Relaxed structures from a DFT study of the reaction BH* → B* + H* (decomposition of an adsorbed fragment; the group's H moves to a surface Si atom that is bonded to its site) bridging neighbouring atoms of two dimers in one row (Si and Si) on otherwise clean Si(001)-2×1

They can include metastable forms and reference structures, such as a clean host or a free molecule. Learned potentials proposed many of the starting structures, and made any amorphous part.

A slab (BH33Si112), relaxed in r2SCAN+rVV10 with the first 64 atoms held:
146
Lattice="15.3748 0 0 0 15.3748 0 0 0 22.5" pbc="T T F"
H 1.922 0.789 6
H 5.766 0.789 6
H 9.609 0.789 6
H 13.453 0.789 6
H 1.922 3.055 6
H 5.766 3.055 6
H 9.609 3.055 6
H 13.453 3.055 6
H 1.922 4.633 6
H 5.766 4.633 6
H 9.609 4.633 6
H 13.453 4.633 6
H 1.922 6.899 6
H 5.766 6.899 6
H 9.609 6.899 6
H 13.453 6.899 6
H 1.922 8.476 6
H 5.766 8.476 6
H 9.609 8.476 6
H 13.453 8.476 6
H 1.922 10.742 6
H 5.766 10.742 6
H 9.609 10.742 6
H 13.453 10.742 6
H 1.922 12.32 6
H 5.766 12.32 6
H 9.609 12.32 6
H 13.453 12.32 6
H 1.922 14.586 6
H 5.766 14.586 6
H 9.609 14.586 6
H 13.453 14.586 6
Si 1.922 1.922 6.968
Si 5.766 1.922 6.968
Si 9.609 1.922 6.968
Si 13.453 1.922 6.968
Si 1.922 5.766 6.968
Si 5.766 5.766 6.968
Si 9.609 5.766 6.968
Si 13.453 5.766 6.968
Si 1.922 9.609 6.968
Si 5.766 9.609 6.968
Si 9.609 9.609 6.968
Si 13.453 9.609 6.968
Si 1.922 13.453 6.968
Si 5.766 13.453 6.968
Si 9.609 13.453 6.968
Si 13.453 13.453 6.968
Si 0 1.922 8.327
Si 3.844 1.922 8.327
Si 7.687 1.922 8.327
Si 11.531 1.922 8.327
Si 0 5.766 8.327
Si 3.844 5.766 8.327
Si 7.687 5.766 8.327
Si 11.531 5.766 8.327
Si 0 9.609 8.327
Si 3.844 9.609 8.327
Si 7.687 9.609 8.327
Si 11.531 9.609 8.327
Si 0 13.453 8.327
Si 3.844 13.453 8.327
Si 7.687 13.453 8.327
Si 11.531 13.453 8.327
Si 15.31 0 9.679
Si 3.909 3.848 9.692
Si 7.672 3.845 9.696
Si 15.344 3.845 9.69
Si 11.566 3.851 9.705
Si 3.857 7.683 9.677
Si 7.638 7.689 9.677
Si 11.577 7.677 9.663
Si 15.321 7.685 9.677
Si 3.895 11.537 9.668
Si 7.671 11.532 9.678
Si 11.604 11.54 9.667
Si 15.357 11.531 9.684
Si 3.866 15.373 9.694
Si 7.631 15.37 9.695
Si 11.53 15.368 9.696
Si 1.888 0.002 10.939
Si 1.946 3.845 10.939
Si 1.895 7.685 10.942
Si 9.616 7.659 10.901
Si 1.951 11.532 10.939
Si 9.652 11.533 10.914
Si 9.611 3.864 10.999
Si 9.57 15.346 10.99
Si 13.42 0.001 11.134
Si 5.737 7.678 11.118
Si 13.443 7.677 11.132
Si 13.477 11.523 11.137
Si 5.777 11.555 11.112
Si 5.747 0.001 11.161
Si 5.802 3.855 11.163
Si 13.462 3.853 11.155
Si 9.765 9.586 12.155
Si 1.912 1.924 12.266
Si 9.588 1.914 12.295
Si 1.915 5.764 12.27
Si 9.623 5.808 12.319
Si 1.935 9.61 12.266
Si 9.564 13.4 12.309
Si 1.911 13.454 12.264
Si 13.445 1.917 12.547
Si 5.721 9.619 12.471
Si 13.461 9.597 12.534
Si 13.456 13.449 12.532
Si 5.761 1.927 12.573
Si 5.762 5.794 12.579
Si 13.422 5.775 12.568
Si 5.754 13.444 12.573
Si 7.872 9.616 13.448
Si 0.096 1.815 13.801
Si 7.787 1.828 13.833
Si 3.721 2.035 13.808
Si 11.421 2.007 13.808
Si 3.725 5.659 13.81
Si 11.393 5.843 13.838
Si 0.091 5.879 13.798
Si 0.111 9.497 13.791
Si 11.448 9.475 13.792
Si 3.746 9.722 13.809
Si 3.717 13.349 13.804
Si 11.424 13.379 13.782
Si 0.098 13.56 13.802
Si 7.792 5.914 13.862
Si 7.774 13.471 13.863
Si 2.831 0.005 14.537
Si 0.972 3.849 14.536
Si 2.851 7.692 14.539
Si 0.984 11.527 14.532
Si 8.687 3.866 14.598
Si 10.504 15.372 14.555
Si 8.413 11.414 14.939
Si 8.615 7.854 15.028
Si 10.825 11.419 14.955
Si 10.906 3.897 15.12
Si 8.298 15.348 15.242
Si 0.607 0 15.265
Si 3.196 3.846 15.27
Si 0.628 7.691 15.257
Si 11.042 7.703 15.303
Si 3.208 11.535 15.265
B 8.003 9.605 15.552
H 11.284 11.452 16.373

A slab (BH33Si112), relaxed in r2SCAN+rVV10 with the first 64 atoms held:
146
Lattice="15.3748 0 0 0 15.3748 0 0 0 22.5" pbc="T T F"
H 1.922 0.789 6
H 5.766 0.789 6
H 9.609 0.789 6
H 13.453 0.789 6
H 1.922 3.055 6
H 5.766 3.055 6
H 9.609 3.055 6
H 13.453 3.055 6
H 1.922 4.633 6
H 5.766 4.633 6
H 9.609 4.633 6
H 13.453 4.633 6
H 1.922 6.899 6
H 5.766 6.899 6
H 9.609 6.899 6
H 13.453 6.899 6
H 1.922 8.476 6
H 5.766 8.476 6
H 9.609 8.476 6
H 13.453 8.476 6
H 1.922 10.742 6
H 5.766 10.742 6
H 9.609 10.742 6
H 13.453 10.742 6
H 1.922 12.32 6
H 5.766 12.32 6
H 9.609 12.32 6
H 13.453 12.32 6
H 1.922 14.586 6
H 5.766 14.586 6
H 9.609 14.586 6
H 13.453 14.586 6
Si 1.922 1.922 6.968
Si 5.766 1.922 6.968
Si 9.609 1.922 6.968
Si 13.453 1.922 6.968
Si 1.922 5.766 6.968
Si 5.766 5.766 6.968
Si 9.609 5.766 6.968
Si 13.453 5.766 6.968
Si 1.922 9.609 6.968
Si 5.766 9.609 6.968
Si 9.609 9.609 6.968
Si 13.453 9.609 6.968
Si 1.922 13.453 6.968
Si 5.766 13.453 6.968
Si 9.609 13.453 6.968
Si 13.453 13.453 6.968
Si 0 1.922 8.327
Si 3.844 1.922 8.327
Si 7.687 1.922 8.327
Si 11.531 1.922 8.327
Si 0 5.766 8.327
Si 3.844 5.766 8.327
Si 7.687 5.766 8.327
Si 11.531 5.766 8.327
Si 0 9.609 8.327
Si 3.844 9.609 8.327
Si 7.687 9.609 8.327
Si 11.531 9.609 8.327
Si 0 13.453 8.327
Si 3.844 13.453 8.327
Si 7.687 13.453 8.327
Si 11.531 13.453 8.327
Si 15.308 0 9.683
Si 3.903 3.845 9.686
Si 7.669 3.846 9.692
Si 15.344 3.844 9.688
Si 11.567 3.851 9.703
Si 3.851 7.682 9.672
Si 7.639 7.689 9.677
Si 11.573 7.677 9.665
Si 15.315 7.686 9.679
Si 3.901 11.536 9.671
Si 7.676 11.533 9.68
Si 11.611 11.541 9.668
Si 15.363 11.533 9.683
Si 3.868 15.369 9.698
Si 7.63 15.371 9.693
Si 11.53 15.369 9.7
Si 1.943 3.841 10.938
Si 1.892 7.686 10.94
Si 9.615 7.685 10.91
Si 1.956 11.533 10.941
Si 9.659 11.561 10.914
Si 1.889 15.373 10.942
Si 9.61 3.866 10.993
Si 9.566 15.35 10.986
Si 13.419 -0.001 11.142
Si 5.794 3.838 11.148
Si 5.732 7.673 11.106
Si 13.434 7.685 11.139
Si 5.783 11.546 11.117
Si 13.488 11.537 11.136
Si 13.464 3.847 11.152
Si 5.752 15.356 11.166
Si 9.758 9.625 12.159
Si 1.917 1.922 12.267
Si 9.589 1.919 12.291
Si 1.908 5.763 12.264
Si 9.599 5.816 12.307
Si 1.934 9.609 12.265
Si 9.58 13.42 12.326
Si 1.919 13.452 12.272
Si 5.734 5.777 12.546
Si 5.723 9.603 12.468
Si 13.462 9.613 12.534
Si 13.441 13.453 12.549
Si 5.763 1.915 12.562
Si 13.442 1.919 12.556
Si 13.434 5.771 12.563
Si 5.781 13.423 12.594
Si 7.868 9.631 13.455
Si 0.1 1.816 13.802
Si 7.781 1.793 13.828
Si 3.731 2.027 13.803
Si 11.411 1.995 13.809
Si 3.716 5.652 13.802
Si 11.39 5.739 13.818
Si 0.096 5.875 13.803
Si 7.744 5.874 13.831
Si 0.111 9.506 13.791
Si 3.748 9.717 13.807
Si 11.448 9.712 13.792
Si 3.734 13.337 13.81
Si 11.422 13.314 13.818
Si 0.097 13.559 13.804
Si 7.809 13.441 13.891
Si 0.985 3.845 14.537
Si 2.85 7.689 14.533
Si 0.989 11.532 14.537
Si 10.53 15.332 14.544
Si 2.857 15.369 14.541
Si 8.66 3.835 14.583
Si 8.477 7.844 14.971
Si 10.89 7.753 14.955
Si 8.531 11.403 15.01
Si 10.878 3.859 15.175
Si 0.632 0 15.253
Si 3.21 3.84 15.267
Si 0.628 7.694 15.253
Si 3.213 11.526 15.268
Si 10.971 11.484 15.296
Si 8.316 15.334 15.262
B 7.997 9.637 15.558
H 11.335 7.773 16.379

A slab (BH33Si112), relaxed in r2SCAN+rVV10 with the first 64 atoms held:
146
Lattice="15.3748 0 0 0 15.3748 0 0 0 22.5" pbc="T T F"
H 1.922 0.789 6
H 5.766 0.789 6
H 9.609 0.789 6
H 13.453 0.789 6
H 1.922 3.055 6
H 5.766 3.055 6
H 9.609 3.055 6
H 13.453 3.055 6
H 1.922 4.633 6
H 5.766 4.633 6
H 9.609 4.633 6
H 13.453 4.633 6
H 1.922 6.899 6
H 5.766 6.899 6
H 9.609 6.899 6
H 13.453 6.899 6
H 1.922 8.476 6
H 5.766 8.476 6
H 9.609 8.476 6
H 13.453 8.476 6
H 1.922 10.742 6
H 5.766 10.742 6
H 9.609 10.742 6
H 13.453 10.742 6
H 1.922 12.32 6
H 5.766 12.32 6
H 9.609 12.32 6
H 13.453 12.32 6
H 1.922 14.586 6
H 5.766 14.586 6
H 9.609 14.586 6
H 13.453 14.586 6
Si 1.922 1.922 6.968
Si 5.766 1.922 6.968
Si 9.609 1.922 6.968
Si 13.453 1.922 6.968
Si 1.922 5.766 6.968
Si 5.766 5.766 6.968
Si 9.609 5.766 6.968
Si 13.453 5.766 6.968
Si 1.922 9.609 6.968
Si 5.766 9.609 6.968
Si 9.609 9.609 6.968
Si 13.453 9.609 6.968
Si 1.922 13.453 6.968
Si 5.766 13.453 6.968
Si 9.609 13.453 6.968
Si 13.453 13.453 6.968
Si 0 1.922 8.327
Si 3.844 1.922 8.327
Si 7.687 1.922 8.327
Si 11.531 1.922 8.327
Si 0 5.766 8.327
Si 3.844 5.766 8.327
Si 7.687 5.766 8.327
Si 11.531 5.766 8.327
Si 0 9.609 8.327
Si 3.844 9.609 8.327
Si 7.687 9.609 8.327
Si 11.531 9.609 8.327
Si 0 13.453 8.327
Si 3.844 13.453 8.327
Si 7.687 13.453 8.327
Si 11.531 13.453 8.327
Si 15.324 -0.001 9.689
Si 3.907 3.846 9.691
Si 7.668 3.848 9.692
Si 15.355 3.842 9.683
Si 11.567 3.851 9.701
Si 3.849 7.683 9.674
Si 7.65 7.688 9.678
Si 11.567 7.677 9.667
Si 15.327 7.688 9.688
Si 3.883 11.539 9.666
Si 7.677 11.53 9.681
Si 11.597 11.537 9.67
Si 15.35 11.532 9.675
Si 3.87 15.369 9.7
Si 7.636 15.373 9.688
Si 11.53 15.37 9.695
Si 1.948 3.836 10.944
Si 9.619 7.685 10.932
Si 1.934 11.529 10.937
Si 9.654 11.54 10.935
Si 9.61 3.861 10.993
Si 1.901 7.683 10.969
Si 9.568 15.343 10.985
Si 1.901 15.372 10.97
Si 13.422 0.004 11.127
Si 13.473 3.836 11.135
Si 5.737 7.667 11.09
Si 13.432 7.681 11.129
Si 13.477 11.535 11.127
Si 5.769 11.558 11.092
Si 5.799 3.848 11.159
Si 5.761 15.371 11.158
Si 9.703 9.606 12.219
Si 1.923 1.925 12.284
Si 9.584 1.915 12.283
Si 1.925 5.751 12.277
Si 9.586 5.811 12.322
Si 1.912 9.627 12.277
Si 1.908 13.429 12.279
Si 9.574 13.412 12.322
Si 5.72 9.612 12.413
Si 13.442 1.919 12.543
Si 13.457 5.757 12.533
Si 13.44 9.608 12.518
Si 13.428 13.46 12.522
Si 5.768 1.921 12.567
Si 5.753 5.791 12.56
Si 5.815 13.436 12.564
Si 7.796 9.628 13.502
Si 0.093 1.829 13.797
Si 7.787 1.794 13.829
Si 11.411 1.995 13.789
Si 3.742 2.055 13.818
Si 3.732 5.649 13.809
Si 11.437 5.707 13.787
Si 0.101 5.85 13.793
Si 0.076 9.505 13.77
Si 3.773 9.64 13.756
Si 11.462 9.731 13.827
Si 11.426 13.325 13.802
Si 3.763 13.433 13.751
Si 0.069 13.552 13.777
Si 7.753 5.916 13.871
Si 7.815 13.402 13.894
Si 2.83 0.045 14.518
Si 0.992 3.839 14.535
Si 2.838 7.661 14.525
Si 10.531 15.336 14.533
Si 8.65 3.849 14.578
Si 0.738 11.53 14.661
Si 10.843 7.718 14.797
Si 3.09 11.537 14.975
Si 8.494 7.85 15.078
Si 8.542 11.395 15.063
Si 0.615 -0.001 15.219
Si 10.878 3.852 15.156
Si 0.617 7.685 15.216
Si 3.214 3.851 15.288
Si 10.969 11.531 15.293
Si 8.321 15.32 15.251
B 7.931 9.643 15.529
H 3.527 11.532 16.398

A slab (BH33Si112), relaxed in r2SCAN+rVV10 with the first 64 atoms held:
146
Lattice="15.3748 0 0 0 15.3748 0 0 0 22.5" pbc="T T F"
H 1.922 0.789 6
H 5.766 0.789 6
H 9.609 0.789 6
H 13.453 0.789 6
H 1.922 3.055 6
H 5.766 3.055 6
H 9.609 3.055 6
H 13.453 3.055 6
H 1.922 4.633 6
H 5.766 4.633 6
H 9.609 4.633 6
H 13.453 4.633 6
H 1.922 6.899 6
H 5.766 6.899 6
H 9.609 6.899 6
H 13.453 6.899 6
H 1.922 8.476 6
H 5.766 8.476 6
H 9.609 8.476 6
H 13.453 8.476 6
H 1.922 10.742 6
H 5.766 10.742 6
H 9.609 10.742 6
H 13.453 10.742 6
H 1.922 12.32 6
H 5.766 12.32 6
H 9.609 12.32 6
H 13.453 12.32 6
H 1.922 14.586 6
H 5.766 14.586 6
H 9.609 14.586 6
H 13.453 14.586 6
Si 1.922 1.922 6.968
Si 5.766 1.922 6.968
Si 9.609 1.922 6.968
Si 13.453 1.922 6.968
Si 1.922 5.766 6.968
Si 5.766 5.766 6.968
Si 9.609 5.766 6.968
Si 13.453 5.766 6.968
Si 1.922 9.609 6.968
Si 5.766 9.609 6.968
Si 9.609 9.609 6.968
Si 13.453 9.609 6.968
Si 1.922 13.453 6.968
Si 5.766 13.453 6.968
Si 9.609 13.453 6.968
Si 13.453 13.453 6.968
Si 0 1.922 8.327
Si 3.844 1.922 8.327
Si 7.687 1.922 8.327
Si 11.531 1.922 8.327
Si 0 5.766 8.327
Si 3.844 5.766 8.327
Si 7.687 5.766 8.327
Si 11.531 5.766 8.327
Si 0 9.609 8.327
Si 3.844 9.609 8.327
Si 7.687 9.609 8.327
Si 11.531 9.609 8.327
Si 0 13.453 8.327
Si 3.844 13.453 8.327
Si 7.687 13.453 8.327
Si 11.531 13.453 8.327
Si 15.324 0.002 9.684
Si 3.908 3.845 9.686
Si 7.667 3.847 9.694
Si 15.351 3.843 9.687
Si 11.565 3.852 9.703
Si 3.851 7.679 9.671
Si 7.649 7.687 9.681
Si 11.568 7.678 9.672
Si 15.329 7.685 9.683
Si 3.884 11.539 9.665
Si 7.672 11.532 9.68
Si 11.595 11.539 9.672
Si 15.351 11.532 9.676
Si 3.87 15.372 9.696
Si 7.635 15.372 9.69
Si 11.531 15.368 9.7
Si 1.95 3.841 10.939
Si 9.617 7.678 10.936
Si 1.937 11.532 10.934
Si 9.647 11.545 10.931
Si 1.902 -0.002 10.957
Si 9.609 3.869 10.995
Si 1.904 7.688 10.958
Si 9.568 15.345 10.991
Si 13.429 0.009 11.129
Si 13.468 3.845 11.144
Si 5.734 7.66 11.093
Si 13.443 7.676 11.129
Si 13.477 11.535 11.129
Si 5.766 11.554 11.097
Si 5.794 3.845 11.156
Si 5.756 15.37 11.156
Si 9.708 9.615 12.205
Si 1.92 1.927 12.276
Si 9.586 1.919 12.287
Si 1.919 5.757 12.273
Si 9.598 5.809 12.336
Si 1.908 9.622 12.267
Si 1.891 13.441 12.267
Si 9.551 13.408 12.333
Si 5.721 9.602 12.422
Si 13.495 9.603 12.515
Si 13.474 13.465 12.523
Si 5.762 1.921 12.568
Si 13.441 1.922 12.552
Si 5.751 5.78 12.562
Si 13.445 5.763 12.552
Si 5.787 13.437 12.564
Si 7.8 9.626 13.493
Si 0.095 1.827 13.803
Si 7.785 1.817 13.829
Si 3.732 2.044 13.82
Si 11.408 2.016 13.806
Si 3.727 5.642 13.814
Si 11.421 5.708 13.819
Si 0.099 5.86 13.8
Si 0.122 9.539 13.788
Si 3.757 9.646 13.758
Si 11.49 9.614 13.761
Si 3.735 13.417 13.756
Si 11.453 13.412 13.768
Si 0.108 13.52 13.795
Si 7.748 5.918 13.875
Si 7.779 13.415 13.906
Si 2.807 0.035 14.533
Si 0.989 3.844 14.546
Si 2.817 7.655 14.525
Si 10.501 0.004 14.55
Si 8.67 3.865 14.576
Si 10.868 7.695 14.92
Si 0.676 11.528 14.894
Si 8.5 7.877 15.047
Si 8.434 11.384 15.045
Si 3.059 11.531 14.999
Si 10.824 11.506 14.965
Si 10.891 3.854 15.208
Si 0.606 7.696 15.22
Si 0.595 15.367 15.224
Si 3.213 3.844 15.288
Si 8.293 15.339 15.254
B 7.825 9.617 15.559
H 3.616 11.529 16.38
